Relaxed point defects in PAsB2 (Pna21)

Each is one defect in a periodic cell, named by the atoms that it adds and removes. Nearby atoms may have rearranged, and its site needn't be the most stable one. Unless it was free, the lattice is the bulk crystal's, which may come from another functional.

One P vacancy (As16B32P15, charge -3, atomic moments summing to 1 μB), loosely relaxed in r2SCAN+rVV10:
63
Lattice="-5.6627 -6.5432 5.4258 5.6627 -6.5432 5.4258 -5.6627 6.5432 5.4258" pbc="T T T"
B 0.552 -2.396 2.08
P -0.431 -0.811 2.709
B -3.181 -5.667 4.726
B -3.255 -2.499 4.699
B -0.405 -0.771 4.685
B 2.185 -5.678 4.813
B -0.535 -4.121 4.808
B -3.344 0.874 4.793
P 0.373 -5.726 5.432
P 3.279 -4.186 5.401
P -2.385 -4.087 5.413
As -5.192 -2.543 5.421
As -2.334 -0.823 5.428
P -5.198 0.823 5.427
P -2.375 2.456 5.419
As -5.198 4.194 5.424
As 0.524 -2.45 5.456
B 0.408 -5.778 7.408
B -2.396 -4.034 7.391
B 3.257 -4.037 7.383
B -5.257 0.763 7.396
B -2.412 2.5 7.383
B 0.526 -8.943 7.543
B -2.291 -7.419 7.505
B 3.369 -7.419 7.501
B -5.234 -5.784 7.523
B -5.109 -2.388 7.497
B -2.312 -0.863 7.495
B 0.52 -2.359 7.565
P -3.263 -9.001 8.137
P 2.385 -8.991 8.142
As -3.317 -5.727 8.122
As 2.351 -5.729 8.138
As -6.134 -4.095 8.121
P -3.265 -2.452 8.135
P -6.107 -0.832 8.135
P -0.469 -0.715 8.137
As -6.141 2.474 8.147
P -0.443 -7.36 8.156
As -0.48 -4.076 8.167
As -3.344 0.814 8.153
B -0.67 -0.023 9.935
B -0.755 -11.437 10.016
B -3.19 -9.082 10.113
B -0.381 -7.313 10.13
B -8.925 -2.518 10.127
B -3.205 -2.504 10.113
B -6.099 -0.784 10.117
B -3.311 -5.666 10.212
B -6.184 -4.142 10.211
B -0.49 -4.13 10.244
P -5.182 -5.719 10.802
As -2.353 -0.76 10.843
As -2.303 -7.369 10.855
P -2.341 -4.088 10.851
As -5.149 -2.463 10.867
As -8.019 -0.821 10.851
B -5.22 -5.767 12.739
B -2.396 -4.02 12.822
B -2.293 -7.432 12.929
P -3.279 -8.997 13.569
As -3.303 -5.726 13.566
As -6.154 -4.147 13.568

One P vacancy (As16B32P15, charge -1, atomic moments summing to 1 μB), loosely relaxed in r2SCAN+rVV10:
63
Lattice="-5.6627 -6.5432 5.4258 5.6627 -6.5432 5.4258 -5.6627 6.5432 5.4258" pbc="T T T"
B 0.529 -2.378 2.074
P -0.452 -0.808 2.712
B -3.16 -5.65 4.717
B -3.253 -2.515 4.673
B -0.427 -0.772 4.692
B 2.287 -5.671 4.793
B -0.506 -4.126 4.789
B -3.358 0.879 4.787
P 0.444 -5.722 5.415
P -2.36 -4.086 5.406
P 3.295 -4.119 5.425
As -5.168 -2.528 5.432
As 0.511 -2.453 5.427
As -2.352 -0.817 5.425
P -5.201 0.822 5.42
P -2.393 2.457 5.426
As -5.179 4.173 5.422
B 0.42 -5.783 7.393
B -2.406 -4.032 7.382
B 3.249 -4.029 7.398
B -5.245 0.762 7.395
B -2.413 2.505 7.398
B 0.522 -8.948 7.507
B -2.305 -7.414 7.496
B 3.36 -7.417 7.497
B -5.253 -5.769 7.539
B -5.139 -2.406 7.504
B 0.525 -2.391 7.502
B -2.318 -0.875 7.493
P -3.279 -8.991 8.128
P 2.379 -8.995 8.123
P -0.454 -7.366 8.13
As -3.33 -5.722 8.118
As 2.343 -5.728 8.135
As -6.157 -4.089 8.147
As -0.49 -4.084 8.14
P -3.284 -2.457 8.128
P -6.117 -0.824 8.129
P -0.472 -0.816 8.132
As -3.33 0.812 8.142
As -6.149 2.468 8.132
B -0.497 -0.76 10.048
B -3.231 -9.059 10.104
B -0.414 -7.319 10.104
B -8.922 -2.499 10.11
B -3.264 -2.511 10.105
B -6.083 -0.771 10.109
B -0.558 -10.713 10.199
B -3.346 -5.667 10.212
B -6.206 -4.141 10.232
B -0.523 -4.127 10.213
As -2.331 -7.362 10.849
P -5.212 -5.724 10.841
P -2.374 -4.084 10.838
As -8.011 -0.806 10.845
As -2.339 -0.807 10.844
As -5.177 -2.461 10.856
B -5.241 -5.79 12.815
B -2.409 -4.029 12.809
B -2.307 -7.418 12.923
P -3.288 -8.988 13.558
As -3.313 -5.721 13.572
As -6.152 -4.11 13.586

One P vacancy (As16B32P15, charge -2, atomic moments summing to 0.5 μB), loosely relaxed in r2SCAN+rVV10:
63
Lattice="-5.6627 -6.5432 5.4258 5.6627 -6.5432 5.4258 -5.6627 6.5432 5.4258" pbc="T T T"
B 0.549 -2.386 2.077
P -0.446 -0.811 2.704
B -3.173 -5.666 4.709
B -3.264 -2.506 4.696
B -0.409 -0.772 4.682
B 2.205 -5.677 4.808
B -0.53 -4.123 4.8
B -3.347 0.876 4.796
P 0.392 -5.723 5.426
P 3.294 -4.187 5.412
P -2.383 -4.087 5.408
As -5.193 -2.567 5.429
As 0.522 -2.452 5.445
As -2.34 -0.823 5.432
P -5.198 0.828 5.425
P -2.382 2.459 5.424
As -5.193 4.23 5.431
B 0.414 -5.778 7.406
B -2.403 -4.032 7.386
B 3.251 -4.04 7.389
B -5.258 0.766 7.394
B -2.412 2.497 7.394
B 0.52 -8.95 7.536
B -2.298 -7.415 7.5
B 3.355 -7.42 7.504
B -5.265 -5.778 7.481
B -5.114 -2.392 7.496
B 0.52 -2.364 7.549
B -2.31 -0.856 7.505
P -3.263 -8.998 8.135
P 2.378 -8.995 8.141
P -0.45 -7.362 8.148
As -3.336 -5.725 8.104
As 2.346 -5.73 8.144
As -6.144 -4.088 8.125
P -3.267 -2.45 8.133
P -6.109 -0.83 8.129
P -0.458 -0.73 8.142
As -3.352 0.817 8.148
As -6.144 2.478 8.138
As -0.486 -4.076 8.156
B -0.584 -0.092 10.029
B -0.656 -11.416 10.116
B -3.187 -9.085 10.11
B -0.394 -7.323 10.123
B -8.93 -2.507 10.122
B -3.214 -2.505 10.108
B -6.092 -0.779 10.112
B -3.33 -5.666 10.2
B -6.189 -4.139 10.212
B -0.5 -4.107 10.232
As -2.313 -7.37 10.85
P -5.192 -5.719 10.807
P -2.352 -4.085 10.843
As -8.015 -0.816 10.848
As -2.357 -0.766 10.848
As -5.157 -2.463 10.863
B -5.216 -5.772 12.748
B -2.401 -4.021 12.814
B -2.296 -7.431 12.923
P -3.284 -8.996 13.565
As -3.3 -5.726 13.553
As -6.147 -4.149 13.582

One P vacancy (As16B32P15, charge -4, atomic moments summing to 0.5 μB), loosely relaxed in r2SCAN+rVV10:
63
Lattice="-5.6627 -6.5432 5.4258 5.6627 -6.5432 5.4258 -5.6627 6.5432 5.4258" pbc="T T T"
B 0.551 -2.402 2.089
P -0.426 -0.81 2.713
B -3.129 -5.665 4.731
B -3.254 -2.503 4.703
B -0.398 -0.764 4.689
B 2.16 -5.679 4.823
B -0.546 -4.11 4.816
B -3.331 0.874 4.792
P 0.341 -5.725 5.435
P 3.263 -4.187 5.396
P -2.382 -4.094 5.411
As -5.191 -2.542 5.422
As -2.329 -0.825 5.426
P -5.192 0.821 5.425
P -2.369 2.455 5.418
As -5.197 4.181 5.428
As 0.541 -2.439 5.451
B 0.397 -5.779 7.408
B -2.392 -4.036 7.39
B 3.257 -4.037 7.382
B -5.26 0.762 7.396
B -2.413 2.505 7.38
B 0.535 -8.942 7.539
B -2.285 -7.42 7.504
B 3.374 -7.421 7.503
B -5.223 -5.784 7.535
B -5.112 -2.383 7.503
B -2.316 -0.872 7.489
B 0.526 -2.353 7.565
P -3.263 -8.998 8.134
P 2.388 -8.996 8.142
As -3.309 -5.728 8.124
As 2.355 -5.73 8.134
As -6.134 -4.096 8.121
P -3.266 -2.457 8.13
P -6.113 -0.826 8.142
P -0.479 -0.709 8.132
P -0.44 -7.362 8.155
As -0.479 -4.074 8.165
As -3.342 0.813 8.158
As -6.148 2.467 8.159
B -0.732 0.005 9.894
B -0.823 -11.452 9.972
B -3.179 -9.073 10.114
B -0.37 -7.311 10.131
B -8.924 -2.521 10.132
B -3.189 -2.509 10.113
B -6.109 -0.792 10.12
B -3.304 -5.666 10.216
B -6.177 -4.144 10.214
B -0.482 -4.139 10.245
P -5.181 -5.718 10.808
As -8.016 -0.815 10.848
As -2.36 -0.758 10.843
As -2.289 -7.368 10.856
P -2.329 -4.091 10.853
As -5.133 -2.465 10.859
B -5.231 -5.767 12.742
B -2.398 -4.025 12.822
B -2.294 -7.429 12.929
P -3.277 -8.993 13.571
As -3.292 -5.727 13.594
As -6.162 -4.147 13.563

One As vacancy (As15B32P16, charge -2, atomic moments summing to 0.5 μB), relaxed in r2SCAN+rVV10:
63
Lattice="-5.6627 -6.5432 5.4258 5.6627 -6.5432 5.4258 -5.6627 6.5432 5.4258" pbc="T T T"
B 0.525 -2.394 2.084
P -0.452 -0.811 2.712
B -3.235 -2.518 4.685
B -0.406 -0.752 4.69
B -3.361 -5.683 4.8
B 2.3 -5.667 4.798
B -0.515 -4.161 4.801
B -3.373 0.878 4.797
P 0.448 -5.755 5.414
P -5.214 -5.724 5.422
P -2.369 -4.106 5.422
P 3.285 -4.091 5.421
As -5.174 -2.459 5.423
As 0.487 -2.458 5.425
As -2.335 -0.812 5.428
P -5.219 0.811 5.423
P -2.362 2.447 5.411
As -5.185 4.085 5.426
B -5.246 -5.769 7.396
B 0.422 -5.787 7.39
B -2.414 -4.034 7.395
B 3.259 -4.027 7.396
B -5.245 0.75 7.392
B -2.409 2.51 7.385
B -2.3 -7.425 7.496
B 3.357 -7.421 7.502
B -5.136 -2.391 7.507
B 0.521 -2.394 7.509
B -2.312 -0.878 7.503
B 0.532 -8.934 7.615
P -3.28 -8.998 8.128
P 2.371 -8.996 8.12
P -0.445 -7.375 8.12
As -3.32 -5.732 8.139
As 2.343 -5.727 8.139
As -0.493 -4.095 8.147
P -0.462 -0.813 8.141
As -3.321 0.818 8.14
As -6.151 2.449 8.145
As -6.147 -4.072 8.182
P -3.287 -2.455 8.154
P -6.116 -0.823 8.16
B -3.117 -2.514 10.048
B -3.251 -9.059 10.107
B -0.436 -7.305 10.11
B -8.919 -2.519 10.115
B -6.143 -0.653 10.051
B -0.438 -0.75 10.118
B -0.531 -10.695 10.209
B -3.366 -5.661 10.223
B -6.261 -4.259 10.18
B -0.538 -4.164 10.228
P -5.22 -5.691 10.843
P -2.406 -4.07 10.837
As -7.967 -0.838 10.846
As -2.378 -0.838 10.848
As -2.353 -7.363 10.855
B -5.245 -5.781 12.817
B -2.412 -4.033 12.815
B -2.305 -7.427 12.931
As -6.14 -4.068 13.532
P -3.288 -8.997 13.563
As -3.322 -5.73 13.566

One As vacancy (As15B32P16, charge -4, atomic moments summing to 0.5 μB), relaxed in r2SCAN+rVV10:
63
Lattice="-5.6627 -6.5432 5.4258 5.6627 -6.5432 5.4258 -5.6627 6.5432 5.4258" pbc="T T T"
B 0.525 -2.389 2.093
P -0.455 -0.809 2.721
B -3.218 -2.518 4.673
B -0.389 -0.743 4.696
B -3.371 -5.685 4.807
B 2.3 -5.671 4.809
B -0.522 -4.172 4.806
B -3.386 0.859 4.804
P 0.45 -5.759 5.422
P -5.224 -5.711 5.422
P -2.372 -4.107 5.425
P 3.287 -4.096 5.42
As 0.488 -2.464 5.428
As -5.174 -2.45 5.425
As -2.324 -0.817 5.431
P -5.217 0.784 5.426
P -2.378 2.437 5.407
As -5.191 4.083 5.431
B -5.25 -5.769 7.395
B 0.419 -5.799 7.398
B -2.418 -4.034 7.396
B 3.26 -4.028 7.399
B -5.243 0.747 7.389
B -2.405 2.511 7.384
B 0.54 -8.921 7.54
B -2.283 -7.426 7.507
B 3.355 -7.434 7.506
B -5.123 -2.379 7.501
B 0.517 -2.395 7.52
B -2.304 -0.875 7.506
P -3.272 -8.999 8.128
P 2.332 -8.992 8.112
P -0.418 -7.408 8.119
As -3.317 -5.727 8.148
As 2.344 -5.736 8.145
P -0.461 -0.808 8.147
As -3.316 0.819 8.146
As -6.164 2.448 8.149
As -6.15 -4.071 8.181
As -0.499 -4.097 8.162
P -3.266 -2.454 8.17
P -6.12 -0.819 8.155
B -3.033 -2.528 10.016
B -6.174 -0.607 10.026
B -3.251 -9.07 10.107
B -0.45 -7.296 10.1
B -8.925 -2.522 10.121
B -0.444 -0.747 10.124
B -0.541 -10.702 10.206
B -3.364 -5.642 10.234
B -6.31 -4.302 10.153
B -0.529 -4.173 10.246
P -5.22 -5.673 10.847
P -2.394 -4.061 10.83
As -2.375 -0.86 10.845
As -2.359 -7.364 10.853
As -7.969 -0.837 10.851
B -5.251 -5.766 12.822
B -2.423 -4.019 12.811
B -2.311 -7.425 12.933
As -6.12 -4.022 13.52
P -3.29 -8.997 13.566
As -3.326 -5.719 13.566

One B vacancy (As16B31P16, charge -3), relaxed in r2SCAN+rVV10:
63
Lattice="-5.6627 -6.5432 5.4258 5.6627 -6.5432 5.4258 -5.6627 6.5432 5.4258" pbc="T T T"
B 0.516 -2.391 2.086
P -0.45 -0.82 2.702
B -3.278 -2.511 4.66
B -0.426 -0.762 4.68
B -3.368 -5.657 4.796
B 2.302 -5.666 4.788
B -0.53 -4.147 4.791
B -3.365 0.87 4.794
P -5.221 -5.706 5.427
P 0.448 -5.727 5.421
P -2.387 -4.076 5.418
P 3.294 -4.093 5.424
As 0.487 -2.456 5.43
As -2.349 -0.829 5.431
P -5.219 0.805 5.419
P -2.378 2.447 5.417
As -5.174 4.087 5.427
As -5.17 -2.448 5.543
B -5.271 -5.782 7.409
B 0.431 -5.799 7.392
B -2.396 -4.01 7.406
B 3.265 -4.048 7.408
B -5.264 0.755 7.405
B -2.428 2.513 7.395
B 0.521 -8.94 7.485
B -2.315 -7.415 7.51
B 3.364 -7.42 7.503
B 0.536 -2.395 7.514
B -2.278 -0.896 7.52
P -3.292 -8.992 8.134
P 2.378 -8.995 8.127
P -0.457 -7.366 8.129
As -3.334 -5.714 8.131
As 2.344 -5.729 8.136
As -0.48 -4.1 8.132
As -6.1 -4.023 8.117
P -3.282 -2.446 8.131
P -6.13 -0.819 8.134
P -0.438 -0.803 8.128
As -3.327 0.801 8.131
As -6.142 2.46 8.136
B -3.251 -9.053 10.114
B -0.41 -7.325 10.089
B -8.913 -2.511 10.105
B -3.224 -2.512 10.085
B -0.414 -0.75 10.106
B -6.102 -0.739 10.087
B -0.521 -10.667 10.2
B -3.364 -5.667 10.215
B -6.208 -4.171 10.196
B -0.522 -4.156 10.213
P -5.222 -5.716 10.842
P -2.375 -4.09 10.842
As -5.174 -2.461 10.841
As -2.34 -0.817 10.848
As -2.332 -7.354 10.858
As -8.007 -0.81 10.855
B -5.247 -5.76 12.816
B -2.404 -4.031 12.817
B -2.31 -7.388 12.949
P -3.267 -8.995 13.55
As -3.341 -5.714 13.562
As -6.169 -4.08 13.566

One B vacancy (As16B31P16, charge -2, atomic moments summing to 0.6 μB), loosely relaxed in r2SCAN+rVV10:
63
Lattice="-5.6627 -6.5432 5.4258 5.6627 -6.5432 5.4258 -5.6627 6.5432 5.4258" pbc="T T T"
B 0.529 -2.391 2.077
P -0.457 -0.802 2.707
B -3.273 -2.51 4.661
B -0.426 -0.758 4.68
B -3.362 -5.657 4.795
B 2.304 -5.667 4.787
B -0.531 -4.149 4.792
B -3.361 0.867 4.794
P -5.216 -5.702 5.419
P 0.451 -5.729 5.42
P -2.385 -4.076 5.421
P 3.29 -4.093 5.42
As 0.486 -2.454 5.426
As -2.345 -0.827 5.432
P -5.214 0.795 5.413
P -2.383 2.447 5.42
As -5.176 4.087 5.423
As -5.164 -2.454 5.521
B 0.423 -5.8 7.391
B -5.258 -5.748 7.397
B 3.24 -4.054 7.401
B -2.406 -4 7.404
B -5.24 0.712 7.392
B -2.422 2.513 7.394
B 0.525 -8.942 7.49
B -2.315 -7.409 7.508
B 3.361 -7.419 7.503
B 0.524 -2.396 7.509
B -2.266 -0.884 7.518
P -3.286 -8.988 8.136
P 2.383 -8.996 8.13
P -0.46 -7.368 8.124
As -3.332 -5.702 8.133
As 2.329 -5.738 8.139
As -0.488 -4.097 8.134
As -6.162 -4.001 8.132
P -3.269 -2.416 8.143
P -0.431 -0.799 8.128
As -3.316 0.804 8.132
As -6.143 2.446 8.141
P -6.153 -0.828 8.163
B -3.253 -9.052 10.113
B -0.414 -7.33 10.087
B -8.919 -2.512 10.106
B -3.216 -2.506 10.092
B -6.099 -0.754 10.107
B -0.414 -0.748 10.106
B -0.523 -10.666 10.198
B -3.362 -5.663 10.214
B -6.213 -4.158 10.203
B -0.521 -4.158 10.215
P -5.217 -5.715 10.836
P -2.371 -4.092 10.845
As -5.165 -2.465 10.846
As -2.333 -7.357 10.851
As -8.012 -0.813 10.856
As -2.336 -0.813 10.853
B -5.231 -5.765 12.813
B -2.398 -4.037 12.817
B -2.314 -7.419 12.935
P -3.291 -9.004 13.553
As -3.326 -5.717 13.565
As -6.158 -4.082 13.564

One interstitial P atom (As16B32P17, charge +1), loosely relaxed in r2SCAN+rVV10:
65
Lattice="-5.6627 -6.5432 5.4258 5.6627 -6.5432 5.4258 -5.6627 6.5432 5.4258" pbc="T T T"
B 0.528 -2.408 2.097
P -0.435 -0.828 2.713
B 2.475 -5.687 4.728
B -3.381 -2.384 4.652
B -0.436 -0.727 4.678
B -3.391 -5.611 4.783
B -3.367 0.9 4.814
B -0.709 -3.905 4.867
P -5.223 -5.715 5.425
P 3.28 -4.075 5.424
P -2.583 -3.924 5.392
As -5.248 -2.42 5.437
As 0.477 -2.365 5.438
As -2.362 -0.782 5.429
P -5.227 0.82 5.417
P -2.384 2.47 5.418
As -5.143 4.079 5.432
P 0.893 -6.309 5.481
P -0.685 -5.182 6.301
B 0.704 -6.258 7.32
B -5.249 -5.782 7.394
B 3.239 -4.011 7.39
B -2.55 -3.93 7.392
B -5.252 0.767 7.425
B -2.411 2.528 7.39
B 0.507 -9.021 7.507
B -2.311 -7.404 7.503
B 3.397 -7.426 7.509
B -5.19 -2.376 7.503
B 0.545 -2.286 7.492
B -2.314 -0.854 7.502
P -3.289 -8.99 8.136
P 2.359 -8.98 8.117
As -3.333 -5.699 8.147
As -6.166 -4.089 8.135
As -0.581 -3.845 8.133
P -6.143 -0.818 8.12
P -0.455 -0.773 8.136
As -3.303 0.833 8.112
P -0.47 -7.482 8.175
As 2.416 -5.719 8.181
P -3.359 -2.379 8.152
As -6.164 2.449 8.203
B -3.274 -9.051 10.106
B -0.474 -7.297 10.129
B -8.901 -2.495 10.105
B -3.269 -2.509 10.122
B -6.081 -0.895 10.069
B -0.367 -0.777 10.103
B -0.543 -10.68 10.224
B -3.389 -5.655 10.221
B -6.217 -4.197 10.202
B -0.536 -4.154 10.223
P -5.235 -5.72 10.843
As -2.383 -7.339 10.856
P -2.394 -4.093 10.85
As -5.205 -2.569 10.862
As -2.244 -0.86 10.856
As -8.002 -0.772 10.859
B -5.26 -5.767 12.815
B -2.415 -4.025 12.834
B -2.326 -7.39 12.936
P -3.283 -8.971 13.563
As -3.346 -5.707 13.564
As -6.169 -4.118 13.577

One interstitial P atom (As16B32P17, charge +3), loosely relaxed in r2SCAN+rVV10:
65
Lattice="-5.6627 -6.5432 5.4258 5.6627 -6.5432 5.4258 -5.6627 6.5432 5.4258" pbc="T T T"
B 0.532 -2.4 2.12
P -0.447 -0.819 2.697
B 2.275 -5.609 4.731
B -3.264 -2.516 4.666
B -0.431 -0.767 4.668
B -3.359 -5.683 4.762
B -0.537 -4.145 4.772
B -3.351 0.878 4.771
P -5.2 -5.685 5.418
P 0.44 -5.725 5.384
P -2.393 -4.099 5.383
P 3.285 -4.078 5.395
As -5.185 -2.454 5.4
As 0.487 -2.459 5.389
As -2.353 -0.823 5.396
P -5.189 0.786 5.414
P -2.35 2.438 5.397
As -5.026 4.085 5.491
B 0.456 -5.851 7.343
B -5.246 -5.785 7.379
B -2.43 -4.058 7.354
B 3.255 -4.044 7.365
B -5.246 0.759 7.377
B -2.402 2.511 7.367
B 0.518 -8.947 7.489
B -2.3 -7.427 7.477
B 3.36 -7.431 7.542
B -5.192 -2.4 7.459
B 0.551 -2.394 7.467
B -2.319 -0.854 7.474
As -0.46 -4.154 8.031
P -3.343 -2.458 8.048
P -0.421 -0.766 8.034
P -3.264 -8.999 8.116
P 2.364 -9.006 8.121
P -0.453 -7.377 8.107
As -3.322 -5.751 8.108
As 2.347 -5.726 8.124
As -6.16 -4.097 8.114
P -6.127 -0.818 8.103
As -3.324 0.832 8.104
As -6.152 2.446 8.124
P -1.373 -2.411 9.549
B -3.25 -9.055 10.088
B -0.427 -7.305 10.075
B -8.845 -2.522 10.051
B -3.292 -2.544 10.085
B -6.08 -0.757 10.066
B -0.405 -0.729 10.062
B -0.535 -10.691 10.186
B -3.38 -5.73 10.17
B -6.177 -4.162 10.177
B -0.553 -4.192 10.178
As -2.338 -7.377 10.829
P -5.215 -5.729 10.811
As -7.991 -0.809 10.833
P -2.442 -4.199 10.88
As -5.224 -2.453 10.853
As -2.414 -0.698 10.925
B -5.214 -5.73 12.768
B -2.412 -4.037 12.835
B -2.305 -7.418 12.899
P -3.264 -9 13.52
As -3.317 -5.741 13.543
As -6.151 -4.087 13.542

One interstitial P atom (As16B32P17, charge -1), loosely relaxed in r2SCAN+rVV10:
65
Lattice="-5.6627 -6.5432 5.4258 5.6627 -6.5432 5.4258 -5.6627 6.5432 5.4258" pbc="T T T"
B 0.55 -2.379 2.073
P -0.432 -0.813 2.678
B -3.274 -2.47 4.649
B -0.412 -0.735 4.643
B -3.377 -5.653 4.767
B 2.307 -5.652 4.808
B -0.533 -4.124 4.818
B -3.338 0.873 4.806
P -2.42 -4.052 5.346
P -5.222 -5.711 5.414
P 0.451 -5.717 5.441
P 3.279 -4.076 5.416
As -5.2 -2.461 5.429
As 0.511 -2.412 5.362
As -2.323 -0.802 5.414
P -2.377 2.468 5.407
As -5.162 4.083 5.411
P -5.15 0.742 5.564
B -2.587 -3.836 7.235
B 0.557 -5.966 7.381
B -5.261 -5.755 7.377
B 3.224 -4.018 7.388
B 0.531 -2.188 7.375
B -2.417 2.548 7.382
B 0.525 -8.996 7.487
B -2.29 -7.392 7.49
B 3.406 -7.441 7.479
B -5.256 -2.343 7.503
B -2.335 -0.799 7.488
B -5.228 0.729 7.494
P -1.009 -3.014 8.039
P -3.267 -8.96 8.109
P 2.377 -8.978 8.113
P -0.417 -7.468 8.114
As 2.405 -5.755 8.143
As -3.29 -5.647 8.103
As -6.183 -4.071 8.126
P -3.434 -2.347 8.1
P -0.455 -0.662 8.095
P -6.191 -0.792 8.166
As -3.32 0.865 8.169
As -6.145 2.462 8.154
As -0.609 -4.975 8.624
B -3.235 -9.037 10.076
B -0.416 -7.318 10.11
B -8.918 -2.499 10.09
B -3.245 -2.501 10.075
B -6.101 -0.748 10.125
B -0.408 -0.745 10.071
B -0.536 -10.691 10.206
B -3.355 -5.633 10.194
B -6.199 -4.126 10.193
B -0.445 -4.254 10.464
As -2.347 -7.337 10.83
P -5.214 -5.686 10.814
As -5.177 -2.455 10.847
As -8.016 -0.799 10.846
As -2.327 -0.811 10.827
P -2.363 -4.082 10.88
B -5.265 -5.677 12.782
B -2.416 -4.018 12.843
B -2.351 -7.386 12.921
P -3.334 -8.984 13.541
As -3.358 -5.705 13.545
As -6.164 -4.064 13.553

One interstitial P atom (As16B32P17, charge -3), loosely relaxed in r2SCAN+rVV10:
65
Lattice="-5.6627 -6.5432 5.4258 5.6627 -6.5432 5.4258 -5.6627 6.5432 5.4258" pbc="T T T"
B 0.546 -2.405 2.129
P -0.501 -0.875 2.704
B -3.322 -2.49 4.596
B -3.404 -5.693 4.726
B -0.432 -0.79 4.675
B -3.349 0.871 4.752
P -2.57 -4.078 5.333
P 0.557 -5.86 5.363
P -5.228 -5.731 5.409
B -0.591 -4.247 5.391
P 3.271 -4.108 5.395
As -5.206 -2.444 5.395
As -2.347 -0.835 5.386
P -5.182 0.809 5.379
P -2.369 2.448 5.39
As 0.491 -2.471 5.492
As -5.092 4.127 5.507
P -0.897 -4.794 7.185
B -2.841 -4.141 7.217
B 0.527 -6.058 7.292
B -5.351 -5.839 7.382
B 3.214 -4.024 7.367
B -5.211 0.765 7.351
B -2.406 2.494 7.37
B 3.351 -7.463 7.473
B -2.291 -7.45 7.491
B -5.15 -2.394 7.467
B 0.703 -2.151 7.515
B -2.273 -0.909 7.464
P -3.271 -9.024 8.131
P 2.354 -9.016 8.072
P -0.433 -7.476 8.096
As -3.468 -5.809 8.115
As 2.329 -5.734 8.107
As -6.178 -4.103 8.099
P -3.285 -2.501 8.089
P -6.091 -0.802 8.072
P -0.413 -0.711 8.097
As -3.296 0.787 8.086
As -6.121 2.44 8.161
As -0.568 -3.291 8.597
B -6.051 -0.804 10.032
B -3.255 -9.084 10.102
B -0.434 -7.304 10.063
B -3.242 -2.558 10.064
B -8.855 -2.489 10.1
B -0.402 -0.763 10.081
B -0.534 -10.698 10.199
B -3.374 -5.675 10.195
B -6.19 -4.181 10.175
B -3.305 0.829 10.155
B -0.444 -4.111 10.376
As -2.341 -7.369 10.814
P -5.217 -5.732 10.816
As -5.178 -2.501 10.805
As -2.311 -0.863 10.807
As -7.951 -0.788 10.835
P -2.364 -4.106 10.853
B -5.24 -5.716 12.779
B -2.39 -4.037 12.81
B -2.244 -7.386 12.897
B -5.149 -2.47 12.89
As -3.323 -5.726 13.514
As -6.148 -4.099 13.539
P -3.196 -8.942 13.552

One interstitial P atom (As16B32P17, charge +2, atomic moments summing to 0.5 μB), loosely relaxed in r2SCAN+rVV10:
65
Lattice="-5.6627 -6.5432 5.4258 5.6627 -6.5432 5.4258 -5.6627 6.5432 5.4258" pbc="T T T"
B 0.541 -2.4 2.115
P -0.451 -0.817 2.687
B 2.27 -5.581 4.73
B -3.269 -2.514 4.658
B -0.437 -0.77 4.66
B -3.361 -5.677 4.759
B -0.542 -4.144 4.768
B -3.355 0.876 4.765
P -5.203 -5.691 5.419
P 0.441 -5.721 5.38
P -2.395 -4.091 5.388
P 3.286 -4.065 5.39
As -5.191 -2.463 5.396
As 0.49 -2.458 5.392
As -2.355 -0.825 5.398
P -5.191 0.769 5.407
P -2.349 2.427 5.391
As -4.976 4.062 5.502
B 0.445 -5.832 7.34
B -5.243 -5.783 7.379
B -2.421 -4.046 7.363
B 3.255 -4.039 7.359
B -5.243 0.755 7.371
B -2.402 2.511 7.362
B 0.512 -8.947 7.482
B -2.298 -7.422 7.474
B 3.354 -7.422 7.527
B -5.171 -2.4 7.458
B 0.545 -2.394 7.473
B -2.313 -0.861 7.476
As -0.465 -4.14 8.048
P -0.424 -0.768 8.037
P -3.258 -8.997 8.117
P 2.364 -9.004 8.109
P -0.451 -7.374 8.101
As -3.319 -5.745 8.109
As 2.341 -5.723 8.12
As -6.159 -4.092 8.106
P -3.323 -2.452 8.068
P -6.122 -0.821 8.099
As -3.322 0.832 8.099
As -6.154 2.444 8.116
P -1.333 -2.414 9.814
B -8.812 -2.514 10.046
B -0.398 -0.69 10.012
B -3.244 -9.05 10.085
B -0.431 -7.32 10.072
B -3.321 -2.548 10.08
B -6.08 -0.747 10.063
B -0.537 -10.693 10.181
B -3.391 -5.747 10.174
B -6.186 -4.175 10.17
B -0.548 -4.235 10.167
As -2.341 -7.382 10.827
P -5.223 -5.733 10.8
As -5.236 -2.461 10.844
As -7.979 -0.792 10.828
P -2.466 -4.217 10.871
As -2.463 -0.687 10.918
B -5.223 -5.745 12.753
B -2.414 -4.041 12.822
B -2.302 -7.418 12.897
P -3.263 -8.998 13.515
As -3.323 -5.739 13.537
As -6.149 -4.092 13.534
